Relaxed structures from a DFT study of gaseous RuMe(CO); name: carbonyl(methyl)ruthenium

They can include metastable forms and fragments. An ion may have rearranged or come apart. Learned potentials proposed many of the starting structures.

The neutral form of RuMe(CO) (2 C, 3 H, 1 O and 1 Ru atoms, doublet), relaxed in ωB97X-D3(BJ):
7
pbc="F F F"
Ru -0.473 -1.287 0.42
C -0.67 0.701 0.154
H -0.637 1.023 -0.891
H 0.038 1.308 0.726
H -1.687 0.908 0.542
C 1.181 -1.34 -0.253
O 2.246 -1.312 -0.698

The cation of RuMe(CO) (2 C, 3 H, 1 O and 1 Ru atoms, charge +1, triplet), relaxed in ωB97X-D3(BJ):
7
pbc="F F F"
Ru -0.45 -1.288 0.435
C -0.74 0.661 0.156
H -0.705 0.887 -0.913
H 0.012 1.251 0.684
H -1.746 0.823 0.569
C 1.294 -1.212 -0.256
O 2.335 -1.121 -0.676

The anion of RuMe(CO) (2 C, 3 H, 1 O and 1 Ru atoms, charge -1, triplet), relaxed in ωB97X-D3(BJ):
7
pbc="F F F"
Ru -0.228 -0.638 0.332
C 0.475 1.253 -0.565
H 1.332 1.106 -1.244
H -0.308 1.749 -1.164
H 0.803 1.994 0.184
C -0.837 -2.218 1.017
O -1.239 -3.245 1.441
